Relaxed structures from a DFT study of the aqueous oxidation of the Si-Si bond of SiF2-Si on an edge of a ten-atom cage cut from silicon and capped with H, as on a (100) face (a cluster model of silicon) by H2O2; 3 further explicit waters, multistep oxidation

They can include metastable forms and fragments. Learned potentials proposed many of the starting structures.

The reactants' complex (2 F, 22 H, 5 O and 10 Si atoms, singlet), relaxed in B3LYP-D4 in a continuum of water:
39
pbc="F F F"
F 1.913 0.363 -3.246
Si 1.608 -0.12 -1.693
F 2.86 -1.147 -1.533
Si 1.691 1.913 -0.517
Si 0.63 3.38 -2.021
Si -1.544 2.609 -2.487
Si -2.765 2.585 -0.481
Si -1.742 1.116 1.039
Si 0.422 1.921 1.455
Si -1.778 -1.034 0.101
Si -0.541 -1.059 -1.894
Si -1.585 0.434 -3.384
O 1.391 -1.098 0.754
O 2.651 -0.952 1.434
O 0.139 -3.438 3.265
O 1.738 -1.308 3.925
O 1.099 -3.77 0.641
H 3.101 2.335 -0.28
H 0.519 4.738 -1.419
H 1.416 3.5 -3.279
H -2.194 3.541 -3.454
H -2.814 3.957 0.097
H -4.165 2.149 -0.748
H -2.516 1.107 2.315
H 1.079 1.197 2.57
H 0.284 3.347 1.871
H -1.315 -2.065 1.063
H -3.188 -1.356 -0.258
H -0.462 -2.427 -2.48
H -3.007 0.038 -3.584
H -0.908 0.4 -4.709
H 1.308 -2.085 0.666
H -0.784 -3.155 3.172
H 1.11 -2.053 3.745
H 0.433 -3.623 2.346
H 2.369 -1.019 2.392
H 1.176 -0.553 4.158
H 0.471 -4.068 -0.036
H 1.901 -4.3 0.501

The products' complex (2 F, 22 H, 5 O and 10 Si atoms, singlet), relaxed in B3LYP-D4 in a continuum of water:
39
pbc="F F F"
F -1.801 1.607 -1.718
Si -0.289 1.127 -1.401
F 0.297 0.804 -2.875
Si 0.926 2.788 -0.323
Si -0.143 3.237 1.721
Si 0.085 1.479 3.263
Si 2.367 1.004 3.549
Si 3.295 0.282 1.516
Si 3.13 2.015 -0.061
Si 2.212 -1.685 0.827
Si -0.104 -1.352 0.631
Si -1.036 -0.476 2.6
O -3.538 -0.439 -3.045
O -0.379 -0.262 -0.607
O -1.255 -1.39 -4.261
O -3.516 -2.558 -1.301
O -1.298 -3.566 -2.583
H 0.888 3.982 -1.211
H 0.487 4.456 2.296
H -1.578 3.529 1.459
H -0.493 1.943 4.557
H 3.078 2.224 4.021
H 2.531 -0.059 4.579
H 4.745 -0.013 1.706
H 3.648 1.579 -1.386
H 3.952 3.164 0.408
H 2.441 -2.738 1.855
H 2.766 -2.159 -0.471
H -0.783 -2.614 0.241
H -2.486 -0.205 2.395
H -0.891 -1.495 3.677
H -3.276 0.38 -2.597
H -0.554 -3.656 -1.969
H -0.537 -0.79 -4.007
H -2.728 -0.717 -3.541
H -3.578 -1.738 -1.853
H -3.37 -2.246 -0.395
H -1.157 -2.177 -3.67
H -2.058 -3.266 -2.025

An intermediate (2 F, 22 H, 5 O and 10 Si atoms, singlet), relaxed in B3LYP-D4 in a continuum of water:
39
pbc="F F F"
F -2.477 1.354 0.571
Si -1.629 0.13 -0.305
F -2.823 0.227 -1.478
Si -1.818 -1.474 1.408
Si 0.068 -2.87 1.348
Si 2.042 -1.605 1.49
Si 2.024 -0.441 3.529
Si 0.172 1.002 3.589
Si -1.776 -0.306 3.444
Si 0.393 2.528 1.816
Si 0.381 1.386 -0.234
Si 2.236 -0.049 -0.26
O -1.479 -2.166 -1.837
O -0.697 -0.997 -1.439
O -2.337 1.041 -4.106
O -0.096 -0.18 -3.766
O 1.947 1.404 -3.867
H -3.064 -2.295 1.336
H 0.088 -3.679 0.094
H 0.048 -3.839 2.482
H 3.215 -2.53 1.464
H 1.955 -1.406 4.663
H 3.285 0.339 3.68
H 0.176 1.746 4.884
H -2.982 0.556 3.589
H -1.771 -1.251 4.599
H 1.683 3.254 2.001
H -0.694 3.545 1.868
H 0.481 2.37 -1.355
H 2.369 -0.759 -1.56
H 3.499 0.717 -0.046
H -0.875 -2.892 -1.595
H -0.94 0.352 -3.995
H -2.268 2.006 -4.185
H -2.682 0.88 -3.204
H -0.253 -0.506 -2.795
H 0.7 0.456 -3.791
H 2.068 1.781 -4.754
H 1.832 2.17 -3.281
